Relaxed crystal structures

K8Ba8PaNb7S32 (Pm), relaxed in r2SCAN:
{"group": "Pm", "cell": {"a": 9.188, "b": 14.149, "c": 12.929, "beta": 88.56}, "sites": [["Pa", "1a", 0.1743, 0, 0.4442], ["Nb", "1b", 0.2445, 0.5, 0.4219], ["Nb", "1a", 0.7248, 0, 0.0734], ["Nb", "1b", 0.7246, 0.5, 0.0791], ["Nb", "2c", 0.7894, 0.2338, 0.5768], ["Nb", "2c", 0.2767, 0.2497, 0.9262], ["K", "1a", 0.1325, 0, 0.113], ["K", "1b", 0.1392, 0.5, 0.0566], ["K", "1a", 0.6057, 0, 0.4339], ["K", "1b", 0.656, 0.5, 0.4069], ["K", "2c", 0.8656, 0.255, 0.9289], ["K", "2c", 0.372, 0.2486, 0.5632], ["Ba", "1a", 0.4597, 0, 0.8327], ["Ba", "1b", 0.518, 0.5, 0.8092], ["Ba", "1a", 0.9718, 0, 0.7058], ["Ba", "1b", 1.0196, 0.5, 0.6865], ["Ba", "2c", 0.5123, 0.2369, 0.1812], ["Ba", "2c", 0.0165, 0.2483, 0.3111], ["S", "1a", 0.3087, 0, 0.6133], ["S", "1b", 0.3449, 0.5, 0.583], ["S", "1a", 0.7837, 0, 0.9021], ["S", "1b", 0.8338, 0.5, 0.9175], ["S", "2c", 0.6928, 0.255, 0.4183], ["S", "2c", 0.1924, 0.2712, 0.0918], ["S", "1a", 0.4791, 0, 0.0977], ["S", "1b", 0.4817, 0.5, 0.0596], ["S", "1a", 0.9381, 0, 0.3572], ["S", "1b", 0.997, 0.5, 0.4374], ["S", "2c", 0.5203, 0.2261, 0.9247], ["S", "2c", 0.0304, 0.1852, 0.5563], ["S", "2c", 0.1627, 0.1212, 0.8639], ["S", "2c", 0.2204, 0.376, 0.8265], ["S", "2c", 0.6681, 0.1181, 0.6585], ["S", "2c", 0.751, 0.3652, 0.676], ["S", "2c", 0.822, 0.1316, 0.1431], ["S", "2c", 0.7966, 0.3717, 0.1694], ["S", "2c", 0.3079, 0.1274, 0.343], ["S", "2c", 0.3223, 0.3704, 0.3361]]}

K8Ba7SnNb8S32 (Pm), relaxed in HSEsol:
{"group": "Pm", "cell": {"a": 9.111, "b": 13.906, "c": 12.458, "beta": 89.66}, "sites": [["Sn", "1a", -0.0496, 0, 0.6734], ["Nb", "1a", 0.2219, 0, 0.4368], ["Nb", "1b", 0.2361, 0.5, 0.4198], ["Nb", "1a", 0.7335, 0, 0.0865], ["Nb", "1b", 0.7161, 0.5, 0.0751], ["Nb", "2c", 0.778, 0.2524, 0.5787], ["Nb", "2c", 0.2697, 0.2489, 0.9212], ["K", "1a", 0.1354, 0, 0.0766], ["K", "1b", 0.1223, 0.5, 0.0611], ["K", "1a", 0.6314, 0, 0.4332], ["K", "1b", 0.6398, 0.5, 0.4091], ["K", "2c", 0.8657, 0.242, 0.923], ["K", "2c", 0.3628, 0.253, 0.5757], ["Ba", "1a", 0.4824, 0, 0.8319], ["Ba", "1b", 0.4743, 0.5, 0.8206], ["Ba", "1b", 0.9745, 0.5, 0.673], ["Ba", "2c", 0.515, 0.2411, 0.1773], ["Ba", "2c", 0.0186, 0.2639, 0.3196], ["S", "1a", 0.3278, 0, 0.5978], ["S", "1b", 0.3039, 0.5, 0.5932], ["S", "1a", 0.8106, 0, 0.9151], ["S", "1b", 0.8024, 0.5, 0.9046], ["S", "2c", 0.6915, 0.2386, 0.4104], ["S", "2c", 0.1889, 0.2519, 0.0936], ["S", "1a", 0.4849, 0, 0.0942], ["S", "1b", 0.4702, 0.5, 0.077], ["S", "1a", 0.9716, 0, 0.4587], ["S", "1b", 0.9891, 0.5, 0.4022], ["S", "2c", 0.5175, 0.2441, 0.9171], ["S", "2c", 0.0199, 0.2782, 0.5757], ["S", "2c", 0.1812, 0.1186, 0.841], ["S", "2c", 0.181, 0.3781, 0.8344], ["S", "2c", 0.7195, 0.1194, 0.6776], ["S", "2c", 0.6703, 0.3789, 0.6555], ["S", "2c", 0.8238, 0.1304, 0.1679], ["S", "2c", 0.8023, 0.3703, 0.1615], ["S", "2c", 0.2989, 0.129, 0.3442], ["S", "2c", 0.3313, 0.3695, 0.3408]]}

K8Ba8Nb7AsS32 (Pm), relaxed in HSEsol:
{"group": "Pm", "cell": {"a": 9.186, "b": 13.712, "c": 12.429, "beta": 89.91}, "sites": [["As", "1a", 0.2355, 0, 0.4277], ["Nb", "1b", 0.2347, 0.5, 0.4233], ["Nb", "1a", 0.7337, 0, 0.0754], ["Nb", "1b", 0.73, 0.5, 0.0778], ["Nb", "2c", 0.767, 0.2501, 0.5769], ["Nb", "2c", 0.2693, 0.2491, 0.925], ["K", "1a", 0.1366, 0, 0.0805], ["K", "1b", 0.1359, 0.5, 0.0826], ["K", "1a", 0.6218, 0, 0.4302], ["K", "1b", 0.6404, 0.5, 0.4155], ["K", "2c", 0.864, 0.2507, 0.92], ["K", "2c", 0.3595, 0.2498, 0.588], ["Ba", "1a", 0.4776, 0, 0.8265], ["Ba", "1b", 0.4772, 0.5, 0.826], ["Ba", "1a", 0.9749, 0, 0.6719], ["Ba", "1b", 0.9769, 0.5, 0.6756], ["Ba", "2c", 0.5241, 0.2452, 0.1766], ["Ba", "2c", 0.0258, 0.2473, 0.3273], ["S", "1a", 0.2942, 0, 0.5955], ["S", "1b", 0.3041, 0.5, 0.5974], ["S", "1a", 0.8047, 0, 0.9015], ["S", "1b", 0.8045, 0.5, 0.9043], ["S", "2c", 0.6976, 0.248, 0.4029], ["S", "2c", 0.1971, 0.2473, 0.0988], ["S", "1a", 0.4878, 0, 0.0878], ["S", "1b", 0.4847, 0.5, 0.0862], ["S", "1a", 1.0028, 0, 0.4063], ["S", "1b", 0.9896, 0.5, 0.4138], ["S", "2c", 0.5147, 0.2483, 0.9147], ["S", "2c", 0.0121, 0.2495, 0.5888], ["S", "2c", 0.1777, 0.1188, 0.8411], ["S", "2c", 0.1775, 0.3808, 0.8436], ["S", "2c", 0.6738, 0.1195, 0.6597], ["S", "2c", 0.6752, 0.382, 0.6575], ["S", "2c", 0.8266, 0.1311, 0.1566], ["S", "2c", 0.8209, 0.3688, 0.1609], ["S", "2c", 0.3233, 0.1318, 0.3609], ["S", "2c", 0.326, 0.3676, 0.3418]]}

K7Ba8Nb8(SH)S31 (P1), relaxed in HSEsol:
{"group": "P1", "cell": {"a": 9.123, "b": 14.078, "c": 12.443, "alpha": 86.33, "beta": 90.27, "gamma": 90.51}, "sites": [["H", "1a", 0.7513, 0.8868, 0.4014], ["K", "1a", 0.6432, 0.493, 0.4087], ["K", "1a", 0.1362, 1.0041, 0.0917], ["K", "1a", 0.1406, 0.4824, 0.0684], ["K", "1a", 0.8607, 0.247, 0.9081], ["K", "1a", 0.8605, 0.7657, 0.9405], ["K", "1a", 0.3729, 0.2325, 0.5566], ["K", "1a", 0.362, 0.7564, 0.5828], ["Ba", "1a", 0.4694, 0.9975, 0.827], ["Ba", "1a", 0.4914, 0.477, 0.8145], ["Ba", "1a", 0.9769, 0.0111, 0.6773], ["Ba", "1a", 0.9934, 0.5165, 0.6793], ["Ba", "1a", 0.5265, 0.2517, 0.1765], ["Ba", "1a", 0.5042, 0.7738, 0.1818], ["Ba", "1a", 0.0143, 0.2366, 0.3207], ["Ba", "1a", 0.0206, 0.7293, 0.3171], ["Nb", "1a", 0.221, 0.9967, 0.4218], ["Nb", "1a", 0.2363, 0.4948, 0.4218], ["Nb", "1a", 0.731, 0.005, 0.0783], ["Nb", "1a", 0.7237, 0.5059, 0.0779], ["Nb", "1a", 0.7785, 0.252, 0.5802], ["Nb", "1a", 0.774, 0.7576, 0.5875], ["Nb", "1a", 0.2669, 0.2458, 0.9223], ["Nb", "1a", 0.2735, 0.746, 0.9209], ["S", "1a", 0.2994, 0.9843, 0.5952], ["S", "1a", 0.3138, 0.4639, 0.5919], ["S", "1a", 0.8, 0.011, 0.905], ["S", "1a", 0.8084, 0.5378, 0.9082], ["S", "1a", 0.6929, 0.2721, 0.4093], ["S", "1a", 0.6934, 0.7974, 0.4075], ["S", "1a", 0.1973, 0.2369, 0.0956], ["S", "1a", 0.1881, 0.713, 0.0902], ["S", "1a", 0.4841, 1.0004, 0.0877], ["S", "1a", 0.4837, 0.4719, 0.07], ["S", "1a", 0.976, 0.0114, 0.42], ["S", "1a", 0.9906, 0.5159, 0.4219], ["S", "1a", 0.5134, 0.2513, 0.9119], ["S", "1a", 0.5142, 0.7794, 0.9292], ["S", "1a", 0.022, 0.2305, 0.5784], ["S", "1a", 0.0172, 0.7426, 0.5873], ["S", "1a", 0.1785, 0.1188, 0.8421], ["S", "1a", 0.2321, 0.6249, 0.8141], ["S", "1a", 0.6997, 0.8694, 0.6906], ["S", "1a", 0.7239, 0.3788, 0.6748], ["S", "1a", 0.8203, 0.1351, 0.1513], ["S", "1a", 0.7662, 0.6279, 0.1848], ["S", "1a", 0.2999, 0.3752, 0.321], ["S", "1a", 0.2814, 0.8696, 0.3295], ["S", "1a", 0.1617, 0.877, 0.8517], ["S", "1a", 0.1702, 0.3795, 0.8446], ["S", "1a", 0.6724, 0.1235, 0.6617], ["S", "1a", 0.6656, 0.6198, 0.6326], ["S", "1a", 0.8345, 0.3755, 0.15], ["S", "1a", 0.8288, 0.8727, 0.1594], ["S", "1a", 0.3154, 0.1285, 0.3385], ["S", "1a", 0.3437, 0.6317, 0.3589]]}
